Relaxed crystal structures

Mn3Fe3Ge2B (P-62m), relaxed in r2SCAN:
{"group": "P-62m", "cell": {"a": 6.391, "c": 3.044}, "sites": [["Fe", "3f", 0.2391, 0, 0], ["Mn", "3g", 0.6348, 0, 0.5], ["Ge", "2c", "1/3", "2/3", 0], ["B", "1b", 0, 0, 0.5]]}
